Relaxed structures from a DFT study of gaseous Mo(allyl)3; name: tris(allyl)molybdenum

They can include metastable forms and fragments. An ion may have rearranged or come apart. Learned potentials proposed many of the starting structures.

The neutral form of Mo(allyl)3 (9 C, 15 H and 1 Mo atoms, doublet), relaxed in ωB97X-D3(BJ):
25
pbc="F F F"
Mo -0.114 -0.115 0.08
C -0.876 0.366 2.154
C -1.713 1.074 1.268
C -2.312 0.411 0.178
H -1.139 -0.681 2.382
H -0.316 0.882 2.935
H -1.631 2.168 1.233
H -2.871 0.963 -0.581
H -2.632 -0.634 0.325
C -0.216 -1.78 -1.38
C 1.09 -1.773 -0.821
C 1.214 -1.815 0.594
H -0.976 -2.429 -0.918
H -0.344 -1.632 -2.456
H 1.956 -1.54 -1.444
H 0.527 -2.466 1.157
H 2.198 -1.694 1.054
C 1.53 1.3 0.414
C 1.378 1.075 -0.985
C 0.099 1.333 -1.557
H 1.074 2.191 0.862
H 2.457 0.977 0.897
H 2.152 0.558 -1.556
H -0.079 1.036 -2.595
H -0.454 2.226 -1.242

The cation of Mo(allyl)3 (9 C, 15 H and 1 Mo atoms, charge +1, singlet), relaxed in ωB97X-D3(BJ):
25
pbc="F F F"
Mo -0.245 -0.135 -0.197
C -0.933 -0.045 1.868
C -1.647 1.046 1.293
C -2.295 0.861 0.084
H -1.452 -1.02 1.848
H -0.31 0.11 2.751
H -1.411 2.07 1.609
H -2.739 1.685 -0.479
H -2.668 -0.15 -0.182
C -0.181 -2.082 -1.044
C 1.165 -1.843 -0.638
C 1.341 -1.562 0.723
H -0.831 -2.69 -0.393
H -0.434 -2.136 -2.111
H 1.957 -1.675 -1.37
H 0.711 -2.072 1.459
H 2.313 -1.247 1.101
C 1.486 1.177 0.304
C 1.32 1.095 -1.1
C 0.043 1.505 -1.578
H 0.998 2.003 0.838
H 2.409 0.834 0.769
H 2.044 0.585 -1.738
H -0.235 1.255 -2.611
H -0.403 2.433 -1.206

The anion of Mo(allyl)3 (9 C, 15 H and 1 Mo atoms, charge -1, singlet), relaxed in ωB97X-D3(BJ):
25
pbc="F F F"
Mo -0.15 -0.186 0.106
C -0.829 0.333 2.112
C -1.506 1.134 1.115
C -2.259 0.366 0.147
H -1.387 -0.526 2.533
H -0.191 0.825 2.855
H -1.385 2.222 1.046
H -2.758 0.885 -0.68
H -2.847 -0.491 0.529
C -0.195 -1.828 -1.413
C 1.113 -1.773 -0.842
C 1.252 -1.865 0.577
H -0.929 -2.524 -0.972
H -0.323 -1.674 -2.49
H 1.97 -1.484 -1.46
H 0.593 -2.56 1.123
H 2.24 -1.74 1.034
C 1.458 1.319 0.475
C 1.304 1.121 -0.927
C 0.023 1.355 -1.502
H 0.999 2.19 0.958
H 2.4 0.989 0.931
H 2.093 0.632 -1.508
H -0.123 1.051 -2.547
H -0.563 2.23 -1.197
